Relaxed point defects in Lu3Ga5O12 (Ia-3d)

Each is one defect in a periodic cell, named by the atoms that it adds and removes. Nearby atoms may have rearranged, and its site needn't be the most stable one. Unless it was free, the lattice is the bulk crystal's, which may come from another functional.

One interstitial Au atom (AuGa20Lu12O48, charge +3), loosely relaxed in r2SCAN:
81
Lattice="6.0858 6.0858 -6.0858 6.0858 6.0858 6.0858 6.0858 -6.0858 -6.0858" pbc="T T T"
O 11.672 0.216 -10.159
Ga 10.534 -0.975 -8.812
O 13.192 2.509 -8.813
Au 11.45 1.444 -8.58
O 9.662 0.674 -8.21
Ga 12.193 3.662 -7.63
O 8.56 3.343 -7.365
O 7.868 -0.298 -6.793
O 11.362 2.178 -6.687
O 6.679 -4.246 -6.256
O 12.968 4.421 -6.258
Ga 9.123 -1.46 -6.113
Ga 9.179 4.558 -6.102
Lu 15.231 4.582 -6.11
Ga 18.224 6.063 -6.082
Lu 9.091 1.529 -6.048
O 6.825 1.881 -5.806
O 10.409 -0.288 -5.466
O 7.904 5.733 -5.418
O 13.978 6.562 -5.33
O 8.471 -2.683 -4.905
O 14.408 2.601 -4.919
O 9.859 3.362 -4.871
Lu 6.124 -2.712 -4.641
Ga 6.102 3.032 -4.589
Lu 12.153 3.063 -4.562
O 6.427 -0.554 -4.323
O 12.451 0.718 -4.326
O 11.827 5.442 -4.229
O 15.336 4.733 -3.901
O 8.848 1.191 -3.773
O 9.342 7.297 -3.705
O 4.864 2.453 -3.351
O 7.369 3.628 -3.401
O 13.497 8.44 -3.32
Ga 7.621 0.048 -3.07
Lu 10.64 -0.017 -3.053
Lu 4.545 0.185 -3.112
Ga 15.05 2.95 -3.129
Lu 7.659 5.827 -3.102
Lu 13.677 6.092 -3.076
Ga 9.201 2.993 -3.044
Ga 10.627 6.131 -3.031
O 4.86 -2.015 -2.801
O 10.981 2.269 -2.717
O 13.299 3.703 -2.718
O 8.744 -1.245 -2.388
O 9.501 4.837 -2.359
O 2.66 1.259 -2.267
O 11.831 6.88 -1.876
O 6.413 0.668 -1.829
O 5.965 5.099 -1.726
Lu 6.27 2.899 -1.472
Ga 12.13 2.998 -1.496
Lu 12.188 9.156 -1.52
O 3.748 3.634 -1.414
O 8.527 2.699 -1.206
O 9.785 8.834 -1.25
O 7.882 6.381 -0.762
O 4.277 -0.289 -0.671
O 10.328 0.315 -0.687
O 11.463 4.324 -0.396
Lu 9.185 4.596 -0.054
Ga 12.155 6.179 -0.074
Ga 9.081 7.604 -0.085
Lu 2.978 1.503 0.038
Ga 6.076 0.108 0.081
Ga 9.198 1.55 0.08
Ga 6.192 5.87 0.085
O 5.303 1.889 0.338
O 11.472 10.323 0.303
O 6.936 4.134 0.412
O 10.354 6.485 0.639
O 9.91 2.775 1.288
Ga 6.134 2.979 1.571
O 8.784 5.056 2.262
O 4.91 3.739 2.709
Ga 3.102 3.053 3.003
Ga 9.077 3.332 2.962
Ga 7.556 6.171 3.029
O 6.413 5.416 4.241

One interstitial Au atom (AuGa20Lu12O48, charge +1), loosely relaxed in r2SCAN:
81
Lattice="6.0858 6.0858 -6.0858 6.0858 6.0858 6.0858 6.0858 -6.0858 -6.0858" pbc="T T T"
O 11.936 0.102 -10.25
Ga 10.592 -0.225 -8.856
O 13.387 2.329 -8.861
O 9.435 1.152 -8.3
Ga 12.153 3.019 -7.644
O 8.443 3.393 -7.263
O 7.895 -0.352 -6.741
O 11.486 1.83 -6.419
O 12.856 4.231 -6.443
O 6.816 -4.231 -6.316
Ga 9.206 -1.474 -6.11
Lu 9.12 1.54 -6.051
Lu 15.213 4.549 -6.099
Ga 9.184 4.588 -6.086
Ga 6.178 6.014 -6.146
Ga 12.165 6.059 -6.086
O 6.792 1.863 -5.763
O 10.369 -0.283 -5.373
O 7.99 5.796 -5.428
O 13.975 6.36 -5.412
O 8.6 -2.676 -4.865
O 14.509 2.73 -4.856
O 9.87 3.389 -4.881
Au 4.606 -4.522 -4.554
Lu 6.482 -2.645 -4.558
Ga 6.08 3.093 -4.578
Lu 12.182 3.055 -4.555
O 11.856 5.382 -4.258
O 6.452 -0.528 -4.249
O 12.515 0.744 -4.231
O 8.843 1.241 -3.74
O 15.486 4.849 -3.7
O 9.48 7.304 -3.739
O 4.885 2.379 -3.365
O 7.315 3.782 -3.416
O 13.363 8.405 -3.277
Lu 10.667 -0.007 -3.061
Ga 9.146 3.082 -3.091
Ga 10.669 6.088 -3.056
Ga 2.969 -2.949 -2.967
Lu 4.579 0.06 -3.037
Ga 7.652 0.079 -3.002
Ga 15.187 3.039 -3.027
Lu 7.671 6.074 -2.995
Lu 13.675 6.087 -3.014
Ga 9.197 9.112 -3.016
O 4.896 -2.313 -2.798
O 10.954 2.359 -2.694
O 13.359 3.73 -2.669
O 8.776 -1.232 -2.372
O 2.732 1.255 -2.298
O 9.488 4.883 -2.336
O 6.455 0.739 -1.795
O 11.832 6.778 -1.819
O 5.833 5.336 -1.698
Ga 12.145 3.026 -1.47
Lu 6.101 3.059 -1.512
Lu 12.156 9.112 -1.514
O 8.377 2.791 -1.328
O 3.78 3.415 -1.231
O 9.82 8.791 -1.209
O 10.281 0.309 -0.811
O 4.295 -0.311 -0.73
O 7.923 6.448 -0.691
Ga 8.903 1.466 -0.254
O 11.455 4.26 -0.254
Lu 3.103 1.534 0.009
Lu 9.113 4.629 -0.032
Ga 12.153 6.156 -0.012
Ga 9.129 7.629 0.028
Ga 6.123 6.107 0.065
O 11.446 10.321 0.249
O 5.42 1.844 0.338
O 6.824 4.276 0.39
O 10.345 6.439 0.712
O 9.232 2.808 1.138
Ga 6.134 3.039 1.551
O 8.836 4.949 2.401
O 4.904 3.75 2.736
Ga 7.628 6.143 3.06
O 6.434 5.401 4.236

One interstitial Au atom (AuGa20Lu12O48, charge +2, atomic moments summing to 0.9 μB), loosely relaxed in r2SCAN:
81
Lattice="6.0858 6.0858 -6.0858 6.0858 6.0858 6.0858 6.0858 -6.0858 -6.0858" pbc="T T T"
O 11.922 0.097 -10.236
Ga 10.613 -0.347 -8.855
O 13.394 2.34 -8.864
O 9.527 1.154 -8.463
Ga 12.141 3.002 -7.652
O 8.457 3.375 -7.274
O 7.945 -0.298 -6.783
O 12.848 4.219 -6.458
O 11.471 1.817 -6.426
O 6.747 -4.241 -6.255
Ga 9.209 -1.46 -6.109
Lu 15.212 4.538 -6.08
Ga 9.196 4.581 -6.098
Ga 6.225 5.978 -6.121
Ga 12.147 6.035 -6.092
Lu 9.141 1.549 -6.043
O 6.797 1.86 -5.766
O 10.379 -0.283 -5.355
O 8.015 5.797 -5.421
O 13.947 6.344 -5.395
O 8.596 -2.657 -4.865
O 14.498 2.722 -4.853
O 9.877 3.392 -4.884
Lu 6.482 -2.646 -4.556
Ga 6.081 3.076 -4.578
Lu 12.179 3.051 -4.555
Au 16.719 7.592 -4.555
O 11.848 5.37 -4.259
O 6.471 -0.531 -4.249
O 12.519 0.751 -4.228
O 8.843 1.253 -3.758
O 15.471 4.819 -3.717
O 9.486 7.318 -3.738
O 4.878 2.372 -3.362
O 7.31 3.794 -3.428
O 13.362 8.409 -3.28
Lu 10.676 0.015 -3.071
Lu 4.585 0.078 -3.05
Ga 9.143 3.094 -3.103
Ga 10.67 6.092 -3.059
Ga 7.667 0.083 -3.004
Ga 15.162 3.02 -3.019
Lu 7.683 6.085 -2.984
Lu 13.663 6.085 -3.034
Ga 9.202 9.126 -3.007
O 4.886 -2.38 -2.857
O 10.943 2.345 -2.686
O 13.347 3.722 -2.653
O 8.83 -1.181 -2.33
O 2.719 1.256 -2.267
O 9.489 4.888 -2.338
O 6.479 0.743 -1.788
O 11.838 6.778 -1.825
O 5.861 5.324 -1.683
Ga 12.129 3.014 -1.46
Lu 6.098 3.058 -1.513
Lu 12.142 9.1 -1.514
O 8.364 2.82 -1.343
O 3.784 3.437 -1.239
O 9.818 8.798 -1.203
O 4.299 -0.324 -0.76
O 7.929 6.449 -0.689
O 10.282 0.401 -0.649
Ga 8.78 1.487 -0.256
O 11.467 4.266 -0.249
Lu 3.122 1.541 0.022
Lu 9.126 4.642 -0.044
Ga 12.166 6.161 -0.021
Ga 9.133 7.629 0.031
Ga 6.135 6.102 0.078
O 5.413 1.837 0.334
O 11.45 10.321 0.252
O 6.836 4.27 0.401
O 10.359 6.445 0.711
O 9.225 2.796 1.124
Ga 6.118 3.041 1.55
O 8.839 4.974 2.394
O 4.902 3.757 2.738
Ga 9.019 3.185 3.095
Ga 7.622 6.154 3.071
O 6.416 5.416 4.247
